Relaxed point defects in NaLiAl3SbTe4 (Pm)

Each is one defect in a periodic cell, named by the atoms that it adds and removes. Nearby atoms may have rearranged, and its site needn't be the most stable one. Unless it was free, the lattice is the bulk crystal's, which may come from another functional.

Li in place of one Sb atom (Al24Li9Na8Sb7Te32, charge -2), relaxed in r2SCAN+rVV10:
80
Lattice="0.0167 8.5048 -7.148 0.0167 -8.5048 -7.148 -19.962 0 -0.058" pbc="T T T"
Te -16.349 0.014 -13.278
Li -9.492 -0.002 -11.726
Al -13.422 -2.085 -11.599
Al -5.426 -2.117 -11.61
Al -13.423 2.069 -11.6
Al -5.426 2.121 -11.61
Na -0.851 -0.002 -11.319
Te -18.686 -2.288 -11.096
Te -18.703 2.297 -11.1
Al -14.818 -0.009 -11.013
Te -6.836 0.001 -10.851
Sb -14.647 -4.276 -10.705
Te -10.844 -2.177 -10.711
Te -3.033 -2.131 -10.676
Te -3.032 2.133 -10.678
Te -10.843 2.171 -10.713
Sb -14.649 4.26 -10.705
Li -12.353 -0.004 -9.968
Al -14.879 -0.007 -8.346
Al -10.729 -6.353 -8.191
Al -10.734 6.344 -8.19
Al -2.91 -6.367 -8.052
Li -6.716 -4.247 -8.094
Na -19.003 -2.166 -8.119
Al -10.828 -2.147 -8.072
Al -2.957 -2.128 -8.07
Li -6.78 0.001 -8.103
Al -10.828 2.14 -8.074
Al -2.956 2.133 -8.07
Na -19.002 2.175 -8.118
Li -6.716 4.249 -8.093
Al -14.506 -4.244 -8.027
Al -14.507 4.227 -8.026
Al -2.91 6.369 -8.049
Te -9.383 -4.235 -7.311
Te -1.53 -4.23 -7.287
Te -9.441 -0.004 -7.304
Te -1.531 0.002 -7.314
Te -9.384 4.228 -7.312
Te -1.529 4.234 -7.285
Na -18.662 -6.612 -7.216
Sb -13.34 -2.004 -7.177
Sb -13.338 1.987 -7.175
Na -18.652 6.63 -7.205
Te -5.346 -6.382 -7.095
Sb -13.107 -6.299 -7.117
Te -16.953 -4.171 -7.137
Te -5.379 -2.11 -7.092
Te -5.378 2.112 -7.093
Te -16.955 4.179 -7.136
Sb -13.112 6.286 -7.117
Te -5.347 6.385 -7.095
Te -17.13 0.003 -7.019
Li -9.442 -4.251 -4.58
Li -9.488 -0.002 -4.563
Li -9.442 4.249 -4.583
Al -17.165 -4.229 -4.513
Al -5.442 -2.116 -4.463
Al -5.439 2.122 -4.463
Al -17.163 4.227 -4.511
Al -13.4 -2.095 -4.446
Al -17.081 -0.001 -4.414
Al -13.398 2.079 -4.444
Na -0.827 0.003 -4.185
Na -0.943 -4.156 -4.122
Na -0.927 4.172 -4.118
Te -6.82 -4.246 -3.688
Te -10.86 -2.146 -3.663
Te -6.84 0.004 -3.691
Te -10.858 2.141 -3.664
Te -6.82 4.251 -3.688
Te -18.435 -2.074 -3.51
Te -3.049 -2.071 -3.508
Te -18.434 2.073 -3.509
Te -3.044 2.085 -3.511
Sb -14.641 -0.007 -3.376
Li -6.753 0.001 -0.943
Al -14.407 -0.005 -0.666
Te -9.425 -0.006 -0.194
Te -1.494 0.001 -0.162

Li in place of one Sb atom (Al24Li9Na8Sb7Te32, charge -4), loosely relaxed in r2SCAN+rVV10:
80
Lattice="0.0167 8.5048 -7.148 0.0167 -8.5048 -7.148 -19.962 0 -0.058" pbc="T T T"
Te -16.744 0.017 -13.943
Al -5.354 -2.128 -11.603
Li -9.525 0.03 -11.636
Al -5.367 2.109 -11.609
Na -0.611 -0.025 -11.4
Al -15.767 0.094 -11.274
Al -13.581 -1.394 -11.182
Al -13.579 1.535 -11.184
Te -18.536 2.282 -11.139
Te -6.76 -0.012 -10.846
Sb -14.445 -4.078 -10.66
Te -18.492 -2.244 -10.733
Te -10.891 -2.068 -10.668
Te -2.929 -2.109 -10.707
Te -10.891 2.134 -10.665
Te -2.946 2.089 -10.707
Sb -14.495 4.158 -10.627
Li -16.177 -1.971 -9.118
Al -14.326 0.164 -8.883
Al -10.786 -6.365 -8.053
Al -2.886 -6.379 -8.063
Li -6.765 -4.27 -8.08
Al -10.765 -2.071 -8.076
Al -2.886 -2.132 -8.097
Li -6.749 0 -8.085
Al -2.889 2.142 -8.098
Na -18.771 2.194 -8.127
Al -10.764 2.161 -8.068
Li -6.754 4.254 -8.083
Al -10.809 6.412 -8.068
Al -2.881 6.375 -8.078
Al -14.237 -4.262 -7.965
Na -18.605 6.524 -7.996
Al -14.38 4.328 -7.928
Na -18.698 -6.396 -7.655
Na -18.934 -2.06 -7.574
Te -1.492 -4.253 -7.276
Te -9.378 -4.224 -7.264
Te -1.48 0.012 -7.32
Te -16.788 0.111 -7.281
Te -9.365 4.296 -7.267
Te -1.446 4.255 -7.333
Te -16.766 -4.161 -7.175
Te -9.341 0.043 -7.234
Te -5.313 -6.397 -7.104
Te -5.316 -2.137 -7.123
Sb -13.218 -1.937 -7.126
Sb -13.212 2.071 -7.102
Te -5.307 2.126 -7.108
Te -5.299 6.369 -7.098
Te -16.875 4.269 -7.035
Sb -13.14 -6.409 -6.893
Sb -13.158 6.444 -6.896
Al -16.908 0.047 -4.694
Li -9.556 -4.286 -4.527
Al -16.943 -4.245 -4.545
Al -5.394 -2.141 -4.484
Li -9.485 0.034 -4.52
Al -5.39 2.135 -4.469
Li -9.56 4.346 -4.526
Al -13.302 -2.166 -4.448
Al -13.305 2.189 -4.427
Al -16.974 4.292 -4.42
Na -0.81 0.065 -4.204
Na -0.746 4.228 -4.156
Na -0.846 -4.22 -4.114
Te -18.423 -2.046 -3.955
Te -6.773 -4.266 -3.702
Te -6.757 -0.003 -3.7
Te -18.362 2.076 -3.718
Te -6.781 4.258 -3.7
Te -10.789 -2.1 -3.55
Te -2.985 -2.092 -3.542
Sb -14.543 0.009 -3.484
Te -10.792 2.16 -3.533
Te -2.979 2.161 -3.528
Li -6.767 -0.02 -0.934
Al -14.461 0.018 -0.8
Te -1.454 -0.007 -0.207
Te -9.373 0.018 -0.111

Li in place of one Sb atom (Al24Li9Na8Sb7Te32, charge +1, atomic moments summing to 0.4 μB), relaxed in r2SCAN+rVV10:
80
Lattice="0.0167 8.5048 -7.148 0.0167 -8.5048 -7.148 -19.962 0 -0.058" pbc="T T T"
Al -16.41 0.377 -11.811
Al -5.354 -2.07 -11.621
Al -13.238 -1.71 -11.58
Li -9.392 0.013 -11.595
Al -13.816 1.413 -11.572
Al -5.351 2.184 -11.61
Na -0.788 0.043 -11.345
Te -18.332 2.203 -11.103
Te -10.759 -2.195 -10.773
Te -17.883 -1.778 -10.786
Te -6.718 0.059 -10.825
Te -11.218 1.912 -10.751
Sb -14.431 -4.045 -10.656
Te -2.93 -2.058 -10.689
Te -2.938 2.154 -10.669
Sb -14.565 4.024 -10.679
Li -15.992 -1.983 -8.682
Al -10.66 -2.176 -8.168
Al -10.734 2.033 -8.193
Al -2.906 -6.326 -8.077
Li -6.694 -4.211 -8.087
Al -2.899 -2.054 -8.091
Li -6.676 0.045 -8.091
Al -2.908 2.21 -8.073
Na -19.07 2.27 -8.069
Li -6.657 4.293 -8.13
Al -10.689 6.316 -8.105
Al -2.918 6.444 -8.08
Al -10.664 -6.453 -8.007
Al -14.44 -4.406 -7.982
Al -14.56 4.25 -8.002
Na -18.989 6.493 -7.957
Na -18.985 -6.356 -7.743
Na -19.079 -2.006 -7.676
Te -1.441 -4.188 -7.368
Te -9.348 4.147 -7.384
Te -9.376 -0.045 -7.305
Te -1.449 0.083 -7.318
Te -1.456 4.334 -7.309
Te -9.367 -4.286 -7.22
Te -16.914 -4.17 -7.196
Te -16.863 0.213 -7.211
Te -9.34 8.416 -7.211
Sb -13.163 -6.515 -7.052
Te -5.3 -6.326 -7.089
Sb -13.11 -2.267 -7.09
Te -5.299 -2.079 -7.104
Te -5.308 2.175 -7.093
Te -16.997 4.321 -7.135
Sb -13.163 6.346 -7.131
Te -5.317 6.426 -7.099
Sb -13.076 2.283 -6.985
Al -14.327 0.031 -6.72
Al -16.982 -4.115 -4.563
Li -9.394 -0.054 -4.567
Al -17.025 0.137 -4.571
Li -9.38 4.179 -4.633
Li -9.545 -4.484 -4.46
Al -5.41 -2.083 -4.477
Al -5.412 2.184 -4.466
Al -16.888 4.392 -4.54
Al -13.202 -2.361 -4.397
Na -0.96 -4.198 -4.274
Al -13.125 2.285 -4.325
Na -0.967 0.091 -4.215
Na -0.908 4.274 -4.189
Te -18.452 -1.992 -3.894
Te -6.791 -4.22 -3.715
Sb -14.494 -0.016 -3.702
Te -6.776 0.047 -3.691
Te -18.342 2.278 -3.718
Te -6.769 4.321 -3.689
Te -10.743 -2.195 -3.58
Te -3.002 -2.077 -3.53
Te -10.693 2.071 -3.48
Te -3.006 2.192 -3.521
Al -14.431 -0.058 -0.995
Li -6.699 0.052 -0.945
Te -1.475 0.054 -0.165
Te -16.848 0.044 -0.089

Li in place of one Sb atom (Al24Li9Na8Sb7Te32, charge +3, atomic moments summing to 0.4 μB), loosely relaxed in r2SCAN+rVV10:
80
Lattice="0.0167 8.5048 -7.148 0.0167 -8.5048 -7.148 -19.962 0 -0.058" pbc="T T T"
Te -1.519 0.016 -14.277
Al -16.996 0.033 -11.575
Li -9.271 -0.008 -11.587
Al -13.111 -2.21 -11.541
Al -5.339 -2.127 -11.521
Al -5.38 2.129 -11.541
Na -0.914 0.018 -11.192
Te -18.381 -2.147 -10.934
Al -13.185 2.12 -10.806
Te -10.648 -2.163 -10.743
Te -6.708 -0.006 -10.726
Te -18.348 2.123 -10.705
Te -6.712 4.262 -10.73
Te -2.944 -2.131 -10.58
Sb -14.481 -0.107 -10.646
Te -10.651 2.125 -10.642
Te -2.973 2.126 -10.642
Sb -14.477 4.35 -10.648
Sb -14.597 -4.141 -10.458
Li -16.027 -6.376 -8.923
Al -10.062 -6.381 -8.333
Na -19.413 -6.371 -8.199
Al -10.634 -2.141 -8.152
Al -10.627 6.387 -8.154
Al -15.401 -2.823 -8.141
Al -2.844 2.128 -8.063
Al -15.385 7.085 -8.122
Li -6.583 -4.189 -8.02
Al -2.896 -2.133 -7.991
Li -6.584 0.044 -8.009
Al -10.547 2.122 -7.998
Li -6.582 4.215 -8.012
Al -2.895 6.392 -7.991
Al -2.968 -6.376 -7.932
Al -14.173 -0.006 -7.942
Al -14.171 4.247 -7.942
Na -19.145 -2.303 -7.798
Na -19.149 6.564 -7.824
Na -18.879 2.13 -7.583
Te -1.354 0 -7.376
Te -1.353 4.258 -7.381
Te -16.728 -0.274 -7.313
Te -16.724 4.541 -7.317
Te -9.309 -4.232 -7.181
Te -9.288 -0.059 -7.239
Te -9.287 4.303 -7.239
Te -9.307 8.48 -7.181
Te -1.538 -4.262 -7.128
Te -17.014 -8.256 -7.05
Te -5.384 -6.375 -7.015
Te -17.015 -4.498 -7.047
Sb -13.053 -2.249 -7.042
Te -5.281 -2.078 -6.99
Te -5.198 2.13 -6.986
Te -5.28 6.337 -6.99
Sb -13.043 6.484 -7.037
Sb -13.008 2.121 -6.936
Al -16.879 -0.133 -4.685
Al -16.873 4.388 -4.684
Li -9.245 0.023 -4.522
Li -9.247 4.227 -4.521
Al -17.013 -4.291 -4.427
Li -9.29 -4.247 -4.441
Al -13.127 -2.052 -4.4
Al -5.358 -2.118 -4.372
Al -5.279 2.131 -4.369
Na -1.014 -0.028 -4.338
Na -1.013 4.286 -4.341
Al -13.353 2.121 -4.178
Te -18.235 2.129 -4.06
Na -0.932 -4.273 -4.042
Te -18.404 -2.107 -3.798
Te -10.665 -2.091 -3.596
Te -6.691 0.032 -3.586
Te -10.775 2.124 -3.626
Te -6.693 4.229 -3.587
Te -2.961 -2.12 -3.432
Te -2.891 2.128 -3.379
Sb -14.621 -0.127 -3.31
Li -6.599 -0.057 -0.871

Li in place of one Sb atom (Al24Li9Na8Sb7Te32, charge -1, atomic moments summing to 0.4 μB), relaxed in r2SCAN+rVV10:
80
Lattice="0.0167 8.5048 -7.148 0.0167 -8.5048 -7.148 -19.962 0 -0.058" pbc="T T T"
Te -16.313 0.005 -13.166
Al -13.349 -2.068 -11.678
Li -9.452 -0.001 -11.724
Al -13.35 2.062 -11.677
Al -5.421 -2.119 -11.611
Al -5.42 2.122 -11.612
Na -0.89 -0.001 -11.296
Te -18.684 -2.265 -11.102
Te -18.687 2.265 -11.104
Al -14.842 -0.004 -10.946
Te -6.825 0.003 -10.848
Sb -14.656 -4.198 -10.701
Te -10.846 -2.16 -10.707
Te -3.033 -2.137 -10.668
Te -3.033 2.136 -10.668
Te -10.847 2.157 -10.707
Sb -14.657 4.194 -10.702
Li -12.324 -0.002 -9.899
Al -14.878 -0.002 -8.27
Al -10.699 -6.361 -8.216
Al -10.699 6.355 -8.215
Al -2.914 -6.362 -8.056
Li -6.695 -4.243 -8.098
Na -19.034 -2.199 -8.114
Al -10.826 -2.15 -8.053
Al -2.954 -2.127 -8.064
Li -6.75 0.001 -8.106
Al -10.826 2.145 -8.053
Al -2.953 2.13 -8.064
Na -19.033 2.202 -8.115
Li -6.696 4.245 -8.098
Al -2.914 6.363 -8.056
Al -14.519 -4.216 -8.021
Al -14.519 4.211 -8.022
Te -9.383 -4.239 -7.319
Te -1.524 -4.235 -7.284
Te -9.438 -0.002 -7.32
Te -1.52 0.001 -7.322
Te -9.383 4.233 -7.319
Te -1.521 4.237 -7.285
Na -18.796 -6.599 -7.228
Sb -13.098 -6.299 -7.174
Sb -13.098 6.294 -7.175
Na -18.774 6.61 -7.226
Te -5.344 -6.38 -7.094
Te -16.962 -4.227 -7.14
Te -5.373 -2.111 -7.086
Sb -13.339 -2.002 -7.149
Sb -13.339 1.998 -7.148
Te -5.373 2.113 -7.088
Te -16.96 4.226 -7.139
Te -5.344 6.382 -7.093
Te -17.162 0.002 -7.035
Li -9.42 -4.258 -4.59
Li -9.466 -0.003 -4.578
Li -9.42 4.253 -4.591
Al -17.179 -4.243 -4.515
Al -5.436 -2.118 -4.46
Al -5.436 2.121 -4.461
Al -17.178 4.242 -4.514
Al -13.401 -2.115 -4.415
Al -17.103 -0.002 -4.43
Al -13.401 2.11 -4.414
Na -0.859 0.001 -4.205
Na -0.952 -4.184 -4.134
Na -0.949 4.183 -4.132
Te -6.817 -4.249 -3.687
Te -10.856 -2.152 -3.68
Te -6.836 0.002 -3.69
Te -10.855 2.146 -3.681
Te -6.817 4.252 -3.687
Te -18.43 -2.085 -3.514
Te -3.042 -2.085 -3.511
Te -18.428 2.082 -3.515
Te -3.042 2.086 -3.511
Sb -14.667 -0.003 -3.379
Li -6.727 0 -0.949
Al -14.416 -0.002 -0.671
Te -9.414 -0.003 -0.193
Te -1.514 0 -0.144

Li in place of one Sb atom (Al24Li9Na8Sb7Te32, charge -3, atomic moments summing to 0.3 μB), loosely relaxed in r2SCAN+rVV10:
80
Lattice="0.0167 8.5048 -7.148 0.0167 -8.5048 -7.148 -19.962 0 -0.058" pbc="T T T"
Te -16.551 0.022 -13.655
Li -9.482 0.031 -11.686
Al -5.365 -2.105 -11.607
Al -5.373 2.137 -11.605
Al -13.434 -1.799 -11.483
Na -0.665 -0.021 -11.378
Al -13.477 1.762 -11.348
Te -18.634 2.334 -11.162
Al -15.25 -0.053 -11.113
Te -18.509 -2.259 -10.779
Te -6.773 0.014 -10.849
Sb -14.488 -4.203 -10.676
Te -10.859 -2.076 -10.72
Te -2.95 -2.098 -10.694
Te -10.874 2.127 -10.697
Te -2.962 2.109 -10.687
Sb -14.549 4.202 -10.664
Li -16.263 -1.984 -9.111
Al -14.467 0.178 -8.607
Na -18.868 2.19 -8.168
Al -10.733 -6.35 -8.11
Al -2.883 -6.364 -8.062
Li -6.736 -4.235 -8.089
Al -10.783 -2.066 -8.112
Al -2.904 -2.108 -8.085
Li -6.744 0.032 -8.098
Al -10.764 2.147 -8.098
Al -2.896 2.165 -8.079
Li -6.718 4.284 -8.099
Al -10.735 6.383 -8.138
Al -2.874 6.38 -8.062
Al -14.294 -4.26 -7.983
Al -14.445 4.304 -7.975
Na -18.554 6.63 -7.796
Na -19.034 -2.106 -7.675
Na -18.672 -6.492 -7.421
Te -9.379 -4.198 -7.303
Te -1.503 -4.229 -7.273
Te -9.366 0.034 -7.269
Te -1.489 0.028 -7.298
Te -9.35 4.266 -7.3
Te -1.447 4.266 -7.301
Te -16.807 -4.16 -7.192
Sb -13.245 -1.947 -7.162
Te -16.89 0.095 -7.204
Te -5.309 -6.364 -7.097
Te -5.333 -2.097 -7.115
Sb -13.217 2.104 -7.113
Te -5.321 2.153 -7.107
Te -16.914 4.232 -7.065
Te -5.3 6.402 -7.097
Sb -13.093 -6.374 -6.975
Sb -13.116 6.391 -7.05
Li -9.515 -4.286 -4.565
Al -17.018 -4.244 -4.555
Al -16.962 0.038 -4.608
Li -9.511 4.326 -4.562
Al -13.317 -2.15 -4.464
Al -5.407 -2.111 -4.48
Li -9.457 0.024 -4.546
Al -5.399 2.156 -4.472
Al -13.307 2.114 -4.43
Al -17.025 4.264 -4.442
Na -0.811 0.058 -4.174
Na -0.908 -4.168 -4.116
Na -0.784 4.225 -4.082
Te -18.409 -2.05 -3.825
Te -6.792 -4.238 -3.706
Te -6.779 0.024 -3.698
Te -6.791 4.279 -3.699
Te -10.797 -2.114 -3.612
Te -18.353 2.073 -3.611
Te -10.793 2.154 -3.588
Te -3.007 -2.066 -3.523
Sb -14.568 -0.016 -3.467
Te -2.993 2.152 -3.524
Li -6.734 0.017 -0.942
Al -14.436 0.028 -0.777
Te -9.368 0.012 -0.152
Te -1.444 0.007 -0.199

Li in place of one Al atom (Al23Li9Na8Sb8Te32, charge -1, atomic moments summing to 0.6 μB), relaxed in r2SCAN+rVV10:
80
Lattice="0.0167 8.5048 -7.148 0.0167 -8.5048 -7.148 -19.962 0 -0.058" pbc="T T T"
Te -16.889 0.034 -14.221
Al -5.415 -2.12 -11.587
Li -9.415 0 -11.636
Al -5.415 2.121 -11.587
Al -13.245 -2.043 -11.459
Li -17.23 0.002 -11.496
Al -13.243 2.049 -11.46
Na -0.818 0.001 -11.186
Te -18.62 -2.279 -10.791
Te -6.787 0 -10.781
Te -18.62 2.28 -10.786
Te -10.739 -2.146 -10.671
Te -3.006 -2.127 -10.695
Te -10.737 2.148 -10.671
Te -3.006 2.128 -10.696
Sb -14.546 -4.225 -10.605
Sb -14.655 0.004 -10.648
Sb -14.543 4.23 -10.603
Na -19.136 -6.504 -8.085
Al -10.682 -6.397 -8.05
Li -6.702 -4.226 -8.063
Al -10.721 -2.145 -8.059
Al -2.887 -2.118 -8.1
Al -10.722 2.148 -8.059
Al -2.887 2.121 -8.1
Li -6.703 4.227 -8.061
Na -19.104 6.521 -8.065
Al -2.944 -6.376 -8.015
Al -14.384 0.002 -8.029
Li -6.725 0 -8.028
Al -10.687 6.402 -8.05
Al -2.942 6.376 -8.016
Al -14.42 -4.301 -7.934
Al -14.42 4.305 -7.933
Na -18.771 -2.347 -7.727
Na -18.765 2.339 -7.722
Te -1.401 0.001 -7.44
Te -1.499 -4.256 -7.287
Te -1.494 4.258 -7.294
Te -9.351 -4.253 -7.225
Te -16.862 -0.006 -7.217
Te -9.397 0.001 -7.218
Te -9.354 4.259 -7.225
Te -5.369 -6.375 -7.072
Te -16.862 -4.694 -7.057
Te -5.29 -2.119 -7.079
Te -5.29 2.119 -7.078
Te -16.86 4.683 -7.062
Te -5.368 6.376 -7.073
Sb -13.112 -6.411 -7.015
Sb -13.168 -2.142 -7.031
Sb -13.169 2.145 -7.03
Sb -13.118 6.42 -7.013
Al -16.93 0 -4.632
Li -9.401 -4.236 -4.494
Al -5.369 -2.126 -4.452
Li -9.417 0 -4.493
Al -5.369 2.127 -4.452
Li -9.401 4.239 -4.494
Al -17.047 4.372 -4.45
Al -17.046 -4.372 -4.441
Al -13.253 -2.147 -4.357
Na -0.915 0 -4.388
Al -13.254 2.152 -4.357
Na -0.928 -4.243 -4.177
Na -0.931 4.245 -4.187
Te -18.404 -2.098 -3.954
Te -18.408 2.1 -3.962
Te -6.768 -4.232 -3.654
Te -6.759 0 -3.691
Te -6.768 4.234 -3.655
Te -10.769 -2.126 -3.517
Te -2.979 -2.095 -3.474
Sb -14.534 0.002 -3.485
Te -10.768 2.128 -3.518
Te -2.979 2.097 -3.473
Li -6.7 0 -0.961
Al -14.486 0.006 -0.812
Te -9.321 0.001 -0.082
Te -1.563 -0.001 -0.044

Al in place of one Te atom (Al25Li8Na8Sb8Te31, charge +1), relaxed in r2SCAN+rVV10:
80
Lattice="0.0167 8.5048 -7.148 0.0167 -8.5048 -7.148 -19.962 0 -0.058" pbc="T T T"
Li -9.217 0.007 -11.805
Al -17.006 0.005 -11.745
Al -13.302 -2.084 -11.557
Al -13.257 2.161 -11.639
Al -5.36 -2.154 -11.546
Al -5.332 2.086 -11.539
Na -0.911 -0.027 -11.357
Te -18.412 -2.13 -10.957
Te -18.499 2.105 -11.006
Sb -14.542 -4.251 -10.68
Te -10.816 -1.86 -10.705
Te -6.729 -0.015 -10.732
Sb -14.577 0.052 -10.667
Sb -14.72 4.201 -10.679
Te -6.679 4.215 -10.682
Te -2.967 -2.132 -10.604
Te -2.944 2.117 -10.6
Al -11.218 2.876 -10.281
Al -10.792 -6.42 -8.159
Al -10.741 -2.072 -8.102
Al -2.924 -6.395 -8.02
Li -6.64 -4.271 -8.037
Al -14.512 -4.241 -8.008
Al -2.908 -2.141 -8.01
Al -14.439 0.033 -7.988
Li -6.677 -0.046 -7.988
Al -2.913 2.114 -7.999
Al -14.499 4.228 -7.994
Al -2.89 6.36 -7.995
Na -19.005 -2.077 -7.862
Na -19.022 2.109 -7.905
Al -10.458 2.212 -7.945
Li -6.681 4.265 -7.944
Al -10.703 6.268 -7.894
Na -19.017 6.353 -7.873
Na -19.016 -6.405 -7.825
Te -9.396 -4.276 -7.443
Te -1.461 -4.271 -7.304
Te -16.975 -4.244 -7.215
Te -16.901 0.029 -7.185
Te -1.482 -0.014 -7.247
Te -16.948 4.222 -7.174
Te -1.473 4.231 -7.227
Te -16.943 8.481 -7.191
Sb -13.215 -6.373 -7.141
Sb -13.18 -2.137 -7.091
Te -9.332 -0.059 -7.122
Sb -13.071 2.151 -7.136
Sb -13.208 6.368 -7.08
Te -5.327 -6.396 -7.01
Te -5.306 -2.16 -6.996
Te -5.334 2.103 -7.037
Te -5.299 6.38 -7.019
Te -9.25 4.326 -6.905
Li -8.831 -3.65 -4.947
Al -17.134 -4.254 -4.629
Al -16.991 -0.015 -4.598
Al -17.006 4.248 -4.585
Al -13.271 2.127 -4.457
Al -13.383 -2.229 -4.43
Al -5.34 -2.151 -4.371
Al -5.412 2.096 -4.416
Li -9.454 -0.233 -4.346
Na -0.954 -4.244 -4.238
Na -0.912 0.041 -4.173
Li -9.447 4.352 -4.169
Na -0.912 4.227 -4.13
Te -18.485 -2.099 -3.833
Te -18.388 2.109 -3.772
Te -6.773 -0.054 -3.621
Te -10.784 2.021 -3.617
Te -6.74 4.234 -3.598
Sb -14.539 -0.021 -3.534
Te -3.019 2.114 -3.467
Te -10.926 -2.822 -3.392
Te -2.952 -2.112 -3.446
Al -14.509 -0.01 -0.858
Li -6.663 -0.017 -0.894
Te -9.394 -0.008 -0.216
Te -1.485 -0.004 -0.122

Al in place of one Te atom (Al25Li8Na8Sb8Te31, charge +3), loosely relaxed in r2SCAN+rVV10:
80
Lattice="0.0167 8.5048 -7.148 0.0167 -8.5048 -7.148 -19.962 0 -0.058" pbc="T T T"
Te -16.889 0.14 -14.147
Al -16.829 2.107 -11.993
Al -16.736 -0.66 -11.688
Li -9.373 0.018 -11.64
Al -13.229 2.137 -11.613
Al -5.446 2.123 -11.575
Al -13.138 -2.17 -11.544
Al -5.457 -2.13 -11.539
Na -1.091 -0.096 -11.173
Te -18.528 -2.264 -10.846
Te -10.704 -2.155 -10.693
Te -6.786 0.008 -10.74
Te -10.824 2.121 -10.68
Te -3.021 2.116 -10.661
Te -6.779 4.244 -10.744
Sb -14.586 -4.233 -10.647
Te -3.059 -2.207 -10.578
Sb -14.467 -0.019 -10.58
Sb -14.452 4.291 -10.578
Na -19.318 -6.37 -8.056
Al -10.629 -6.377 -8.091
Li -6.689 -4.227 -8.06
Al -10.658 -2.132 -8.078
Al -10.727 2.128 -8.06
Al -2.954 2.124 -8.078
Al -10.657 6.393 -8.081
Al -14.392 -4.239 -7.982
Al -2.974 -2.156 -7.995
Li -6.684 0.033 -8.018
Li -6.686 4.221 -8.02
Al -2.98 6.413 -7.998
Al -2.987 -6.378 -7.944
Al -14.48 0.002 -7.88
Al -14.473 4.258 -7.881
Na -19.157 -2.222 -7.698
Na -19.156 6.479 -7.738
Te -1.442 -0.003 -7.427
Te -1.446 4.258 -7.442
Na -19.062 2.134 -7.344
Te -1.525 -8.497 -7.152
Te -9.355 -4.249 -7.214
Te -16.987 -0.105 -7.213
Te -9.384 0.016 -7.247
Te -9.386 4.242 -7.248
Te -16.979 4.373 -7.203
Sb -13.115 -6.371 -7.114
Te -1.529 -4.258 -7.146
Sb -13.134 -2.114 -7.065
Sb -13.132 6.38 -7.065
Te -5.399 -6.381 -7.041
Te -16.903 -4.393 -7.02
Te -5.358 -2.109 -7.016
Sb -13.183 2.128 -7.03
Te -5.293 2.128 -7.003
Te -5.362 6.362 -7.01
Al -17.024 0.044 -4.612
Al -17.02 4.197 -4.604
Li -9.387 -4.277 -4.489
Al -16.772 -3.675 -4.528
Li -9.378 0.05 -4.537
Li -9.383 4.202 -4.537
Al -13.151 -2.068 -4.395
Al -5.476 -2.118 -4.397
Na -1.136 0.021 -4.384
Al -13.263 2.127 -4.352
Al -5.408 2.127 -4.379
Na -1.138 4.221 -4.4
Na -1.112 -4.165 -4.02
Te -18.497 2.12 -3.88
Te -18.539 -2.013 -3.716
Te -6.814 0.021 -3.627
Te -6.816 4.234 -3.632
Te -10.715 -2.097 -3.548
Sb -14.611 -0.013 -3.498
Te -10.802 2.124 -3.547
Te -3.082 -2.045 -3.434
Te -3.017 2.124 -3.386
Li -6.705 -0.028 -0.91
Al -14.407 -0.001 -0.832
Te -9.369 0.002 -0.069

Al in place of one Te atom (Al25Li8Na8Sb8Te31, charge -1), relaxed in r2SCAN+rVV10:
80
Lattice="0.0167 8.5048 -7.148 0.0167 -8.5048 -7.148 -19.962 0 -0.058" pbc="T T T"
Te -16.935 -0.017 -14.287
Li -8.953 0.229 -12.104
Al -17.056 -0.01 -11.697
Al -5.326 -2.151 -11.567
Al -13.276 -1.981 -11.498
Al -5.371 2.123 -11.539
Na -0.911 -0.008 -11.379
Al -13.052 2.084 -11.411
Te -18.493 -2.153 -10.948
Te -18.506 2.128 -10.95
Te -6.673 -0.039 -10.732
Sb -14.505 -4.183 -10.601
Te -2.916 -2.173 -10.645
Te -10.814 -1.356 -10.593
Sb -14.671 0.083 -10.619
Al -10.642 1.662 -10.634
Te -2.953 2.127 -10.639
Sb -14.562 4.178 -10.61
Al -10.814 -6.356 -8.126
Li -6.712 -4.259 -8.068
Al -10.652 2.024 -8.111
Al -10.745 6.231 -8.1
Al -2.928 6.366 -8.055
Al -2.954 -6.387 -8.046
Al -2.914 -2.136 -8.044
Al -10.709 -1.984 -7.982
Li -6.816 -0.016 -7.968
Al -2.931 2.115 -8.04
Li -6.804 4.257 -8.026
Al -14.466 -4.26 -7.928
Al -14.478 0.032 -7.943
Al -14.449 4.224 -7.928
Na -18.979 -6.372 -7.795
Na -18.982 -2.128 -7.846
Na -18.976 2.121 -7.849
Na -18.981 6.351 -7.827
Te -9.406 -4.226 -7.384
Te -1.492 -4.275 -7.286
Te -1.489 -0.005 -7.269
Te -1.487 4.242 -7.289
Te -16.937 -4.242 -7.114
Te -5.324 -2.132 -7.077
Te -16.944 -0.005 -7.106
Te -5.349 2.125 -7.085
Te -16.924 4.238 -7.113
Te -9.403 4.231 -7.079
Te -5.323 6.356 -7.055
Sb -13.203 -6.374 -6.994
Te -5.35 -6.39 -7.031
Sb -13.187 -2.116 -7.044
Sb -13.127 2.117 -7.032
Sb -13.173 6.379 -7.03
Te -9.364 -0.032 -6.899
Li -9.308 -4.746 -4.702
Al -17 -4.275 -4.519
Al -16.958 -0.023 -4.516
Al -5.436 2.125 -4.456
Al -16.964 4.279 -4.525
Al -13.274 -2.206 -4.365
Al -5.397 -2.141 -4.444
Al -13.306 2.148 -4.387
Li -9.55 4.638 -4.336
Na -0.912 -4.236 -4.202
Na -0.895 0.015 -4.162
Na -0.875 4.179 -4.203
Li -9.563 -0.168 -4.149
Te -18.45 -2.128 -3.767
Te -6.757 -0.015 -3.656
Te -18.369 2.125 -3.724
Te -6.78 4.266 -3.659
Te -6.78 -4.259 -3.646
Te -10.797 -2.599 -3.558
Te -10.812 2.26 -3.587
Te -2.988 -2.127 -3.504
Te -3.03 2.12 -3.497
Sb -14.518 -0.029 -3.446
Li -6.691 -0.021 -0.933
Al -14.483 0.011 -0.771
Te -9.423 -0.045 -0.4
Te -1.508 -0.003 -0.168
